Relaxed structures from a DFT study of Nb on Ir's site at the coherent twin boundary on (111) in Ir (Fm-3m)

They can include metastable forms and reference structures, such as a clean host or a free molecule. Learned potentials proposed many of the starting structures, and made any amorphous part.

A guest at one site (Ir191Nb), relaxed in r2SCAN:
192
Lattice="8.1569 -4.7094 0 0 9.4187 0 0 0 35.5277" pbc="T T T"
Ir 5.44 -0.001 -0.003
Ir 2.719 4.712 -0.003
Ir 8.154 4.708 -0.003
Ir 5.438 -3.14 2.213
Ir 1.36 -0.783 2.211
Ir 4.077 -0.783 2.211
Ir 6.796 -0.784 2.212
Ir 0.002 1.57 2.211
Ir 2.719 1.57 2.22
Ir 5.436 1.57 2.211
Ir 1.361 3.923 2.211
Ir 4.077 3.923 2.211
Ir 6.799 3.925 2.212
Ir 0 6.279 2.213
Ir 2.719 6.277 2.212
Ir 6.801 -3.921 4.439
Ir 5.433 -1.569 4.439
Ir 8.14 -1.56 4.407
Ir 1.362 0.786 4.444
Ir 4.076 0.786 4.444
Ir 6.794 0.789 4.439
Ir 2.719 3.137 4.444
Ir 5.455 3.15 4.407
Ir 1.358 5.489 4.439
Ir 4.08 5.489 4.439
Ir 2.719 7.829 4.407
Ir 0.005 7.85 4.439
Ir 4.076 -2.354 6.645
Ir 6.8 -2.353 6.645
Ir 0.002 0.001 6.65
Ir 5.436 0.001 6.65
Ir 6.795 2.357 6.645
Ir -0.001 4.706 6.645
Ir 2.719 4.708 6.65
Ir 5.438 4.706 6.645
Ir 1.362 7.065 6.645
Ir 2.719 0.004 6.663
Ir 1.363 2.353 6.663
Ir 4.075 2.353 6.663
Ir 5.438 -3.14 8.878
Ir 8.147 -3.14 8.878
Ir 4.084 -0.793 8.878
Ir 6.797 -0.785 8.878
Nb 2.719 1.57 8.878
Ir 5.448 1.569 8.878
Ir 1.355 3.933 8.878
Ir 4.083 3.933 8.878
Ir 6.797 3.924 8.878
Ir 0 6.279 8.878
Ir 2.719 6.279 8.878
Ir 1.354 8.626 8.878
Ir 4.076 -2.354 11.112
Ir 6.8 -2.353 11.112
Ir 0.002 0.001 11.107
Ir 2.719 0.004 11.093
Ir 5.436 0.001 11.107
Ir 1.363 2.353 11.093
Ir 4.075 2.353 11.093
Ir 6.795 2.357 11.112
Ir -0.001 4.706 11.112
Ir 2.719 4.708 11.107
Ir 5.438 4.706 11.112
Ir 1.362 7.065 11.112
Ir 6.801 -3.921 13.318
Ir 5.433 -1.569 13.318
Ir 8.14 -1.56 13.35
Ir 1.362 0.786 13.313
Ir 4.076 0.786 13.313
Ir 6.794 0.789 13.318
Ir 2.719 3.137 13.313
Ir 5.455 3.15 13.35
Ir 1.358 5.489 13.318
Ir 4.08 5.489 13.318
Ir 2.719 7.829 13.35
Ir 0.005 7.85 13.318
Ir 5.438 -3.14 15.544
Ir 1.36 -0.783 15.546
Ir 4.077 -0.783 15.546
Ir 6.796 -0.784 15.545
Ir 0.002 1.57 15.546
Ir 2.719 1.57 15.537
Ir 5.436 1.57 15.546
Ir 1.361 3.923 15.546
Ir 4.077 3.923 15.546
Ir 6.799 3.925 15.545
Ir 0 6.279 15.544
Ir 2.719 6.277 15.545
Ir 4.078 -2.355 17.766
Ir 6.797 -2.354 17.766
Ir 2.719 0.001 17.764
Ir 5.44 -0.001 17.76
Ir 1.36 2.354 17.764
Ir 4.078 2.354 17.764
Ir 6.798 2.355 17.766
Ir -0.001 4.71 17.766
Ir 2.719 4.712 17.76
Ir 5.439 4.71 17.766
Ir 8.154 4.708 17.76
Ir 1.36 7.063 17.766
Ir 6.797 -3.924 19.983
Ir 2.719 -1.569 19.984
Ir 5.438 -1.57 19.983
Ir 1.361 0.786 19.984
Ir 4.077 0.786 19.984
Ir 6.797 0.785 19.983
Ir 0.001 3.139 19.984
Ir 2.719 3.138 19.984
Ir 5.437 3.139 19.984
Ir 1.36 5.494 19.983
Ir 4.078 5.494 19.983
Ir 0 7.849 19.983
Ir 5.438 -3.14 22.206
Ir 1.36 -0.785 22.206
Ir 4.078 -0.785 22.206
Ir 6.797 -0.785 22.205
Ir 0 1.57 22.206
Ir 2.719 1.57 22.209
Ir 5.438 1.57 22.206
Ir 1.359 3.924 22.206
Ir 4.079 3.924 22.206
Ir 6.798 3.925 22.205
Ir 0 6.279 22.206
Ir 2.719 6.279 22.205
Ir 4.078 -2.355 24.414
Ir 6.797 -2.355 24.414
Ir 0 0 24.414
Ir 2.719 0 24.414
Ir 5.438 0 24.414
Ir 1.359 2.355 24.414
Ir 4.079 2.355 24.414
Ir 6.797 2.355 24.414
Ir 0 4.709 24.414
Ir 2.719 4.71 24.414
Ir 5.438 4.709 24.414
Ir 1.359 7.064 24.414
Ir 6.797 -3.925 26.642
Ir 2.719 -1.57 26.642
Ir 5.439 -1.57 26.642
Ir 1.36 0.785 26.642
Ir 4.078 0.785 26.642
Ir 6.798 0.785 26.642
Ir 0 3.14 26.642
Ir 2.719 3.139 26.642
Ir 5.438 3.14 26.642
Ir 1.36 5.495 26.642
Ir 4.078 5.495 26.642
Ir -0.001 7.849 26.642
Ir 4.078 -2.355 28.871
Ir 6.797 -2.355 28.871
Ir 0 0 28.871
Ir 2.719 0 28.871
Ir 5.438 0 28.871
Ir 1.359 2.355 28.871
Ir 4.079 2.355 28.871
Ir 6.797 2.355 28.871
Ir 0 4.709 28.871
Ir 2.719 4.71 28.871
Ir 5.438 4.709 28.871
Ir 1.359 7.064 28.871
Ir 5.438 -3.14 31.079
Ir 1.36 -0.785 31.079
Ir 4.078 -0.785 31.079
Ir 6.797 -0.785 31.08
Ir 0 1.57 31.079
Ir 2.719 1.57 31.075
Ir 5.438 1.57 31.079
Ir 1.359 3.924 31.079
Ir 4.079 3.924 31.079
Ir 6.798 3.925 31.08
Ir 0 6.279 31.079
Ir 2.719 6.279 31.08
Ir 6.797 -3.924 33.302
Ir 2.719 -1.569 33.301
Ir 5.438 -1.57 33.302
Ir 1.361 0.786 33.301
Ir 4.077 0.786 33.301
Ir 6.797 0.785 33.302
Ir 0.001 3.139 33.301
Ir 2.719 3.138 33.301
Ir 5.437 3.139 33.301
Ir 1.36 5.494 33.302
Ir 4.078 5.494 33.302
Ir 0 7.849 33.302
Ir 4.078 -2.355 35.519
Ir 6.797 -2.354 35.519
Ir 2.719 0.001 35.521
Ir 1.36 2.354 35.521
Ir 4.078 2.354 35.521
Ir 6.798 2.355 35.519
Ir -0.001 4.71 35.519
Ir 5.439 4.71 35.519
Ir 1.36 7.063 35.519

A guest at one site (Ir191Nb), relaxed in r2SCAN:
192
Lattice="8.1569 -4.7094 0 0 9.4187 0 0 0 35.5277" pbc="T T T"
Ir 0 0 -0.002
Ir 5.425 -3.132 2.189
Ir 1.358 -0.784 2.216
Ir 4.075 -0.782 2.215
Ir 6.797 -0.789 2.215
Ir 0 1.568 2.216
Ir 2.732 1.577 2.189
Ir 5.442 1.571 2.215
Ir 1.36 3.92 2.215
Ir 4.082 3.927 2.215
Ir 6.799 3.926 2.216
Ir 0 6.264 2.189
Ir 2.715 6.281 2.215
Ir 6.798 -3.925 4.437
Ir 2.718 -1.569 4.442
Ir 5.436 -1.57 4.438
Ir 1.359 0.785 4.437
Ir 4.079 0.787 4.438
Ir 6.799 0.783 4.438
Ir 0 3.139 4.442
Ir 2.721 3.139 4.438
Ir 5.439 3.14 4.442
Ir 1.358 5.492 4.438
Ir 4.078 5.497 4.438
Ir 0 7.85 4.437
Ir 4.079 -2.355 6.648
Ir 6.802 -2.363 6.65
Ir 2.709 0 6.65
Ir 5.438 0 6.648
Ir 1.355 2.346 6.65
Ir 4.078 2.354 6.648
Ir 6.803 2.363 6.65
Ir 0 4.71 6.648
Ir 2.719 4.709 6.648
Ir 5.447 4.71 6.65
Ir 1.354 7.072 6.65
Nb 0 0 6.689
Ir 5.438 -3.14 8.882
Ir 1.383 -0.799 8.886
Ir 4.082 -0.784 8.878
Ir 6.795 -0.782 8.878
Ir 0 1.597 8.886
Ir 2.719 1.57 8.882
Ir 5.437 1.567 8.878
Ir 1.362 3.927 8.878
Ir 4.075 3.925 8.878
Ir 6.774 3.911 8.886
Ir 0 6.279 8.882
Ir 2.72 6.276 8.878
Ir 4.076 -2.354 11.114
Ir 6.791 -2.356 11.116
Ir 0 0 11.102
Ir 2.721 0.006 11.116
Ir 5.438 0 11.113
Ir 6.802 2.35 11.116
Ir 1.366 2.353 11.116
Ir 4.08 2.356 11.114
Ir 0 4.707 11.114
Ir 2.719 4.709 11.113
Ir 5.436 4.716 11.116
Ir 1.355 7.059 11.116
Ir 6.798 -3.925 13.318
Ir 2.718 -1.569 13.321
Ir 5.436 -1.569 13.323
Ir 1.359 0.785 13.318
Ir 4.08 0.786 13.323
Ir 6.798 0.783 13.323
Ir 0 3.139 13.321
Ir 2.721 3.14 13.323
Ir 5.439 3.14 13.321
Ir 1.359 5.492 13.323
Ir 4.077 5.496 13.323
Ir 0 7.849 13.318
Ir 5.438 -3.14 15.544
Ir 1.359 -0.785 15.543
Ir 4.079 -0.785 15.544
Ir 6.797 -0.785 15.544
Ir 0 1.569 15.543
Ir 2.719 1.57 15.544
Ir 5.438 1.57 15.544
Ir 1.36 3.925 15.544
Ir 4.078 3.924 15.544
Ir 6.798 3.925 15.543
Ir 0 6.279 15.544
Ir 2.719 6.279 15.544
Ir 4.079 -2.355 17.763
Ir 6.797 -2.355 17.763
Ir 0 0 17.763
Ir 2.719 0 17.763
Ir 5.438 0 17.763
Ir 1.359 2.354 17.763
Ir 4.078 2.355 17.763
Ir 6.798 2.355 17.763
Ir 0 4.71 17.763
Ir 2.719 4.709 17.763
Ir 5.438 4.71 17.763
Ir 1.359 7.064 17.763
Ir 6.798 -3.925 19.983
Ir 2.719 -1.57 19.982
Ir 5.438 -1.57 19.982
Ir 1.359 0.785 19.983
Ir 4.078 0.785 19.982
Ir 6.797 0.785 19.982
Ir 0 3.14 19.982
Ir 2.719 3.14 19.982
Ir 5.438 3.139 19.982
Ir 1.359 5.494 19.982
Ir 4.078 5.494 19.982
Ir 0 7.849 19.983
Ir 5.438 -3.14 22.205
Ir 1.359 -0.785 22.205
Ir 4.079 -0.785 22.205
Ir 6.797 -0.785 22.205
Ir 0 1.569 22.205
Ir 2.719 1.57 22.205
Ir 5.438 1.57 22.205
Ir 1.359 3.925 22.205
Ir 4.078 3.924 22.205
Ir 6.798 3.925 22.205
Ir 0 6.279 22.205
Ir 2.719 6.279 22.205
Ir 4.079 -2.355 24.413
Ir 6.797 -2.354 24.413
Ir 0 0 24.412
Ir 2.719 0 24.413
Ir 5.438 0 24.413
Ir 1.36 2.355 24.413
Ir 4.078 2.355 24.413
Ir 6.797 2.354 24.413
Ir 0 4.71 24.413
Ir 2.719 4.709 24.413
Ir 5.438 4.709 24.413
Ir 1.36 7.064 24.413
Ir 6.798 -3.925 26.641
Ir 2.719 -1.57 26.641
Ir 5.438 -1.57 26.641
Ir 1.359 0.784 26.641
Ir 4.078 0.785 26.641
Ir 6.798 0.785 26.641
Ir 0 3.14 26.641
Ir 2.719 3.139 26.641
Ir 5.438 3.139 26.641
Ir 1.359 5.495 26.641
Ir 4.079 5.494 26.641
Ir 0 7.85 26.641
Ir 4.078 -2.354 28.87
Ir 6.797 -2.354 28.87
Ir 0 0 28.868
Ir 2.719 0 28.87
Ir 5.438 0 28.87
Ir 1.36 2.355 28.87
Ir 4.079 2.355 28.87
Ir 6.797 2.354 28.87
Ir 0 4.709 28.87
Ir 2.719 4.709 28.87
Ir 5.437 4.709 28.87
Ir 1.36 7.064 28.87
Ir 5.438 -3.14 31.077
Ir 1.358 -0.784 31.076
Ir 4.078 -0.785 31.079
Ir 6.797 -0.785 31.079
Ir 0 1.568 31.076
Ir 2.718 1.569 31.077
Ir 5.438 1.57 31.079
Ir 1.359 3.924 31.079
Ir 4.079 3.925 31.079
Ir 6.799 3.925 31.076
Ir 0 6.28 31.077
Ir 2.719 6.279 31.079
Ir 6.798 -3.925 33.3
Ir 2.721 -1.571 33.302
Ir 5.437 -1.57 33.298
Ir 1.359 0.785 33.3
Ir 4.079 0.786 33.298
Ir 6.798 0.784 33.298
Ir 0 3.142 33.302
Ir 2.72 3.139 33.298
Ir 5.436 3.139 33.302
Ir 1.359 5.494 33.298
Ir 4.078 5.495 33.298
Ir 0 7.849 33.3
Ir 4.078 -2.354 35.521
Ir 6.798 -2.355 35.517
Ir 2.719 -0.001 35.517
Ir 5.438 0 35.521
Ir 1.359 2.355 35.517
Ir 4.079 2.355 35.521
Ir 6.797 2.355 35.517
Ir 0 4.709 35.521
Ir 2.719 4.709 35.521
Ir 5.438 4.709 35.517
Ir 1.36 7.065 35.517

A guest at one site (Ir191Nb), relaxed in r2SCAN:
192
Lattice="8.1569 -4.7094 0 0 9.4187 0 0 0 35.5277" pbc="T T T"
Ir 5.438 -3.137 2.214
Ir 1.359 -0.785 2.212
Ir 4.078 -0.785 2.217
Ir 6.795 -0.786 2.214
Ir -0.001 1.57 2.212
Ir 2.719 1.57 2.212
Ir 5.438 1.572 2.214
Ir 1.359 3.925 2.217
Ir 4.081 3.923 2.214
Ir 6.797 3.924 2.217
Ir 0.002 6.278 2.214
Ir 2.717 6.278 2.214
Ir 6.803 -3.924 4.441
Ir 2.715 -1.565 4.441
Ir 5.437 -1.57 4.44
Nb 1.359 0.785 4.435
Ir 4.073 0.786 4.441
Ir 6.797 0.785 4.44
Ir 0.002 3.134 4.441
Ir 2.717 3.134 4.441
Ir 5.438 3.14 4.44
Ir 1.359 5.494 4.44
Ir 4.078 5.494 4.44
Ir 0.004 7.854 4.441
Ir 6.798 -2.355 6.648
Ir 4.078 2.354 6.648
Ir 1.359 7.065 6.648
Ir 4.081 -2.354 6.651
Ir 0.004 0.002 6.652
Ir 2.715 0.002 6.652
Ir 5.438 -0.002 6.651
Ir 1.359 2.35 6.652
Ir 6.795 2.356 6.651
Ir 0.002 4.711 6.651
Ir 2.717 4.711 6.651
Ir 5.438 4.707 6.651
Ir 8.155 -3.139 8.881
Ir 4.091 -0.792 8.911
Ir 6.802 -0.785 8.88
Ir 2.72 1.571 8.881
Ir 5.435 1.566 8.88
Ir 8.155 1.574 8.88
Ir 1.359 3.939 8.911
Ir 4.074 3.924 8.88
Ir 6.784 3.917 8.911
Ir 2.721 6.283 8.88
Ir 5.44 6.275 8.88
Ir 1.359 8.632 8.881
Ir 4.08 -2.356 11.116
Ir 6.798 -2.355 11.113
Ir 0 0 11.11
Ir 2.719 0 11.11
Ir 5.44 -0.001 11.116
Ir 1.359 2.355 11.11
Ir 4.078 2.354 11.113
Ir 6.796 2.353 11.116
Ir -0.001 4.712 11.116
Ir 2.72 4.712 11.116
Ir 5.436 4.709 11.116
Ir 1.359 7.065 11.113
Ir 6.798 -3.924 13.322
Ir 2.718 -1.569 13.322
Ir 5.438 -1.57 13.323
Ir 1.359 0.785 13.319
Ir 4.078 0.785 13.322
Ir 6.797 0.785 13.319
Ir 0 3.139 13.322
Ir 2.719 3.139 13.322
Ir 5.438 3.14 13.323
Ir 1.359 5.494 13.323
Ir 4.078 5.494 13.319
Ir 0.001 7.849 13.322
Ir 5.439 -3.139 15.544
Ir 1.359 -0.785 15.544
Ir 4.079 -0.785 15.544
Ir 6.798 -0.786 15.544
Ir 0 1.57 15.544
Ir 2.719 1.57 15.544
Ir 5.437 1.57 15.544
Ir 1.359 3.925 15.544
Ir 4.078 3.924 15.544
Ir 6.797 3.924 15.544
Ir 0.001 6.28 15.544
Ir 2.718 6.28 15.544
Ir 4.079 -2.355 17.763
Ir 6.798 -2.355 17.764
Ir 0 0 17.762
Ir 2.719 0 17.762
Ir 5.438 0 17.763
Ir 1.359 2.355 17.762
Ir 4.078 2.354 17.764
Ir 6.797 2.355 17.763
Ir 0 4.71 17.763
Ir 2.719 4.71 17.763
Ir 5.438 4.709 17.763
Ir 1.359 7.064 17.764
Ir 6.797 -3.924 19.982
Ir 2.719 -1.57 19.982
Ir 5.438 -1.57 19.982
Ir 1.359 0.785 19.983
Ir 4.078 0.785 19.982
Ir 6.797 0.785 19.982
Ir 0 3.14 19.982
Ir 2.719 3.14 19.982
Ir 5.438 3.14 19.982
Ir 1.359 5.494 19.982
Ir 4.078 5.494 19.982
Ir 0 7.849 19.982
Ir 5.438 -3.14 22.204
Ir 1.359 -0.785 22.204
Ir 4.078 -0.785 22.204
Ir 6.797 -0.785 22.204
Ir 0 1.57 22.204
Ir 2.719 1.57 22.204
Ir 5.438 1.57 22.204
Ir 1.359 3.924 22.204
Ir 4.078 3.924 22.204
Ir 6.797 3.924 22.204
Ir 0 6.279 22.204
Ir 2.719 6.279 22.204
Ir 4.079 -2.355 24.412
Ir 6.797 -2.354 24.411
Ir 0 0 24.411
Ir 2.719 0 24.411
Ir 5.438 0 24.412
Ir 1.359 2.355 24.411
Ir 4.079 2.355 24.411
Ir 6.797 2.354 24.412
Ir 0 4.71 24.412
Ir 2.719 4.71 24.412
Ir 5.438 4.709 24.412
Ir 1.359 7.064 24.411
Ir 6.798 -3.924 26.64
Ir 2.718 -1.57 26.64
Ir 5.438 -1.57 26.641
Ir 1.359 0.785 26.638
Ir 4.078 0.785 26.64
Ir 6.797 0.785 26.64
Ir 0 3.139 26.64
Ir 2.719 3.139 26.64
Ir 5.438 3.14 26.641
Ir 1.359 5.494 26.641
Ir 4.078 5.494 26.64
Ir 0.001 7.849 26.64
Ir 4.078 -2.354 28.869
Ir 6.798 -2.355 28.868
Ir 0.001 0 28.867
Ir 2.718 0 28.867
Ir 5.438 0 28.869
Ir 1.359 2.354 28.867
Ir 4.078 2.354 28.868
Ir 6.797 2.355 28.869
Ir 0 4.709 28.869
Ir 2.719 4.709 28.869
Ir 5.438 4.709 28.869
Ir 1.359 7.065 28.868
Ir 5.437 -3.139 31.074
Ir 1.359 -0.784 31.076
Ir 4.08 -0.786 31.079
Ir 6.796 -0.785 31.074
Ir 0 1.57 31.076
Ir 2.719 1.57 31.076
Ir 5.438 1.571 31.074
Ir 1.359 3.926 31.079
Ir 4.079 3.925 31.074
Ir 6.796 3.924 31.079
Ir 0 6.278 31.074
Ir 2.719 6.278 31.074
Ir 6.798 -3.925 33.296
Ir 2.719 -1.569 33.296
Ir 5.437 -1.569 33.299
Ir 1.359 0.785 33.304
Ir 4.078 0.785 33.296
Ir 6.797 0.785 33.3
Ir 0 3.139 33.296
Ir 2.719 3.139 33.296
Ir 5.439 3.14 33.299
Ir 1.359 5.493 33.299
Ir 4.078 5.494 33.3
Ir 0 7.849 33.296
Ir 6.783 -2.346 35.494
Ir 0.001 0.001 35.521
Ir 2.718 0.001 35.521
Ir 5.435 0.003 35.522
Ir 8.156 -0.004 35.522
Ir 1.359 2.353 35.521
Ir 4.093 2.363 35.494
Ir 6.801 2.356 35.522
Ir 2.72 4.705 35.522
Ir 5.441 4.712 35.522
Ir 1.359 7.047 35.494
Ir 4.074 7.065 35.522

A guest at one site (Ir191Nb), relaxed in r2SCAN:
192
Lattice="8.1569 -4.7094 0 0 9.4187 0 0 0 35.5277" pbc="T T T"
Ir 0 0 -0.003
Ir 5.438 0 -0.003
Ir 2.719 4.709 -0.003
Ir 5.438 -3.14 2.217
Ir 1.362 -0.779 2.217
Ir 4.076 -0.779 2.217
Ir 6.797 -0.785 2.217
Ir 0.006 1.569 2.217
Nb 2.719 1.57 2.214
Ir 5.432 1.569 2.217
Ir 1.363 3.919 2.217
Ir 4.075 3.919 2.217
Ir 6.798 3.925 2.217
Ir 0 6.279 2.217
Ir 2.719 6.279 2.217
Ir 2.719 -1.57 4.439
Ir 5.44 -1.568 4.443
Ir 1.359 0.785 4.445
Ir 4.079 0.785 4.445
Ir 6.797 0.783 4.443
Ir 0 3.14 4.439
Ir 2.719 3.14 4.445
Ir 5.438 3.14 4.439
Ir 8.155 3.141 4.443
Ir 1.362 5.495 4.443
Ir 4.076 5.495 4.443
Ir 6.798 5.492 4.443
Ir 4.079 -2.35 6.651
Ir 6.801 -2.358 6.651
Ir 2.719 0.002 6.652
Ir 5.453 -0.008 6.678
Ir 1.361 2.354 6.652
Ir 4.077 2.354 6.652
Ir 6.794 2.352 6.651
Ir 0.004 4.708 6.651
Ir 2.719 4.726 6.678
Ir 5.433 4.708 6.651
Ir 8.142 4.701 6.678
Ir 1.359 7.069 6.651
Ir 5.438 -3.14 8.88
Ir 1.36 -0.785 8.887
Ir 4.078 -0.785 8.887
Ir 6.795 -0.784 8.883
Ir 0 1.57 8.887
Ir 2.719 1.57 8.878
Ir 5.438 1.57 8.887
Ir 1.359 3.925 8.887
Ir 4.079 3.925 8.887
Ir 6.799 3.926 8.883
Ir 0 6.279 8.88
Ir 2.719 6.277 8.883
Ir 6.797 -2.353 11.112
Ir 0 0 11.115
Ir 2.719 0 11.112
Ir 5.438 0 11.115
Ir 8.155 -0.001 11.112
Ir 1.36 2.355 11.112
Ir 4.078 2.355 11.112
Ir 6.797 2.356 11.112
Ir 2.719 4.709 11.115
Ir 5.439 4.709 11.112
Ir 1.361 7.063 11.112
Ir 4.077 7.063 11.112
Ir 6.797 -3.925 13.321
Ir 2.719 -1.57 13.32
Ir 5.438 -1.57 13.321
Ir 1.359 0.785 13.321
Ir 4.079 0.785 13.321
Ir 6.797 0.785 13.321
Ir 0 3.14 13.32
Ir 2.719 3.14 13.321
Ir 5.438 3.14 13.32
Ir 1.36 5.494 13.321
Ir 4.078 5.494 13.321
Ir 0 7.849 13.321
Ir 5.438 -3.14 15.542
Ir 1.36 -0.785 15.542
Ir 4.078 -0.785 15.542
Ir 6.798 -0.785 15.543
Ir 0 1.57 15.542
Ir 2.719 1.57 15.542
Ir 5.438 1.57 15.542
Ir 1.359 3.924 15.542
Ir 4.079 3.924 15.542
Ir 6.797 3.924 15.543
Ir 0 6.279 15.542
Ir 2.719 6.279 15.543
Ir 4.078 -2.354 17.761
Ir 6.798 -2.355 17.761
Ir 0 0 17.762
Ir 2.719 0 17.762
Ir 5.438 0 17.762
Ir 1.36 2.355 17.762
Ir 4.078 2.355 17.762
Ir 6.797 2.355 17.761
Ir 0 4.709 17.761
Ir 2.719 4.709 17.762
Ir 5.438 4.709 17.761
Ir 1.36 7.064 17.761
Ir 6.797 -3.925 19.981
Ir 2.719 -1.57 19.981
Ir 5.438 -1.57 19.981
Ir 1.359 0.785 19.981
Ir 4.079 0.785 19.981
Ir 6.798 0.785 19.981
Ir 0 3.14 19.981
Ir 2.719 3.14 19.981
Ir 5.438 3.14 19.981
Ir 1.36 5.494 19.981
Ir 4.078 5.494 19.981
Ir 0 7.849 19.981
Ir 5.438 -3.14 22.203
Ir 1.36 -0.785 22.203
Ir 4.078 -0.785 22.203
Ir 6.797 -0.785 22.203
Ir 0 1.57 22.203
Ir 2.719 1.57 22.203
Ir 5.438 1.57 22.203
Ir 1.359 3.924 22.203
Ir 4.079 3.924 22.203
Ir 6.798 3.925 22.203
Ir 0 6.279 22.203
Ir 2.719 6.279 22.203
Ir 4.078 -2.355 24.411
Ir 6.797 -2.355 24.411
Ir 0 0 24.411
Ir 2.719 0 24.409
Ir 5.438 0 24.411
Ir 1.359 2.355 24.409
Ir 4.079 2.355 24.409
Ir 6.797 2.355 24.411
Ir 0 4.709 24.411
Ir 2.719 4.71 24.411
Ir 5.438 4.709 24.411
Ir 1.359 7.064 24.411
Ir 6.798 -3.924 26.64
Ir 2.719 -1.568 26.638
Ir 5.438 -1.57 26.64
Ir 1.361 0.786 26.638
Ir 4.077 0.786 26.638
Ir 6.797 0.785 26.64
Ir 0.001 3.139 26.638
Ir 2.719 3.138 26.638
Ir 5.437 3.139 26.638
Ir 1.36 5.494 26.64
Ir 4.078 5.494 26.64
Ir 0 7.849 26.64
Ir 4.078 -2.355 28.866
Ir 6.797 -2.354 28.866
Ir 2.719 0.001 28.867
Ir 5.44 -0.001 28.87
Ir 1.36 2.354 28.867
Ir 4.078 2.354 28.867
Ir 6.798 2.355 28.866
Ir -0.001 4.71 28.866
Ir 2.719 4.712 28.87
Ir 5.439 4.71 28.866
Ir 8.155 4.708 28.87
Ir 1.36 7.063 28.866
Ir 5.438 -3.14 31.076
Ir 1.36 -0.784 31.072
Ir 4.078 -0.784 31.072
Ir 6.797 -0.785 31.076
Ir 0.001 1.57 31.072
Ir 2.719 1.57 31.081
Ir 5.437 1.57 31.072
Ir 1.36 3.924 31.072
Ir 4.078 3.924 31.072
Ir 6.798 3.925 31.076
Ir 0 6.279 31.076
Ir 2.719 6.279 31.076
Ir 6.801 -3.921 33.302
Ir 5.434 -1.568 33.302
Ir 8.142 -1.561 33.274
Ir 1.361 0.786 33.301
Ir 4.077 0.786 33.301
Ir 6.794 0.788 33.302
Ir 2.719 3.138 33.301
Ir 5.452 3.148 33.274
Ir 1.359 5.49 33.302
Ir 4.079 5.49 33.302
Ir 2.719 7.832 33.274
Ir 0.004 7.85 33.302
Ir 6.797 -2.352 35.522
Ir 2.719 0 35.52
Ir 8.155 -0.001 35.522
Ir 1.36 2.355 35.52
Ir 4.078 2.355 35.52
Ir 6.797 2.357 35.522
Ir 5.44 4.708 35.522
Ir 1.362 7.063 35.522
Ir 4.076 7.063 35.522
